Relaxed point defects in TlPbRu2O7 (Imma)

Each is one defect in a periodic cell, named by the atoms that it adds and removes. Nearby atoms may have rearranged, and its site needn't be the most stable one. Unless it was free, the lattice is the bulk crystal's, which may come from another functional.

One O vacancy (O55Pb8Ru16Tl8), relaxed in r2SCAN:
87
Lattice="-7.2742 7.246 0 -7.2742 -7.246 0 0 0 10.3556" pbc="T T T"
Ru -7.273 -3.611 0.032
Tl -10.922 0.012 0.003
Ru -7.284 0.005 0.015
Tl -3.701 0.008 0.006
Tl -10.848 3.614 0.006
Ru -7.265 3.618 0.015
Tl -3.627 3.61 0.004
Ru -7.276 7.233 0.032
O -7.27 -1.8 0.754
O -7.278 5.423 0.754
O -10.911 -1.812 1.1
O -3.637 -1.812 1.098
O -8.735 -3.965 1.304
O -5.843 -4.01 1.297
O -13.088 0.342 1.303
O -8.727 0.427 1.273
O -5.819 0.35 1.315
O -1.431 0.387 1.298
O -5.821 3.196 1.273
O -8.729 3.273 1.315
O -10.921 1.816 1.816
O -3.627 1.807 1.816
Ru -5.455 -5.423 2.598
Pb -9.092 -1.851 2.641
Pb -12.731 -1.772 2.641
Pb -5.466 -1.827 2.63
Pb -1.808 -1.796 2.631
Ru -9.098 1.803 2.58
Ru -5.451 1.819 2.58
Ru -1.82 1.799 2.598
O -7.274 -5.435 3.184
O -7.274 1.811 3.299
O -4.988 -4.052 3.876
O -9.532 -4.001 3.859
O -12.291 0.377 3.859
O -9.465 0.417 3.913
O -5.092 0.352 3.891
O -2.286 0.428 3.875
O -5.084 3.206 3.913
O -9.457 3.27 3.891
O -7.257 -1.78 4.138
O -7.292 5.402 4.138
O -3.637 -1.812 4.443
O -10.911 -1.812 4.465
Tl -7.248 0.028 5.122
Tl -7.3 3.595 5.122
Ru -10.89 0.003 5.19
Ru -3.646 -0.002 5.19
Ru -10.903 3.625 5.19
Ru -3.659 3.62 5.19
Tl -7.268 -7.119 5.336
Tl -7.281 -3.751 5.336
O -10.906 1.812 5.942
O -3.643 1.81 5.942
O -7.274 1.812 6.227
O -9.559 -3.24 6.54
O -4.966 -3.167 6.506
O -2.309 -0.456 6.506
O -12.264 -0.384 6.539
O -9.449 -0.406 6.469
O -5.119 -0.346 6.491
O -9.43 3.968 6.491
O -5.101 4.029 6.469
O -7.272 -1.802 7.182
O -7.278 5.424 7.182
Pb -5.546 -5.48 7.785
Pb -9.003 -5.39 7.785
Ru -9.1 -1.794 7.787
Ru -5.457 -1.813 7.79
Ru -1.818 -1.81 7.79
Pb -9.119 1.82 7.756
Pb -5.43 1.802 7.756
Ru -5.449 5.416 7.787
O -10.912 -1.811 8.513
O -3.637 -1.812 8.53
O -8.732 -3.281 9.072
O -5.864 -3.21 9.087
O -8.758 -0.402 9.128
O -1.41 -0.413 9.087
O -13.091 -0.343 9.071
O -5.792 -0.343 9.09
O -8.758 3.966 9.09
O -5.791 4.025 9.127
O -11.074 1.829 9.179
O -3.475 1.794 9.178
O -7.275 -5.435 9.669
O -7.275 1.811 9.653
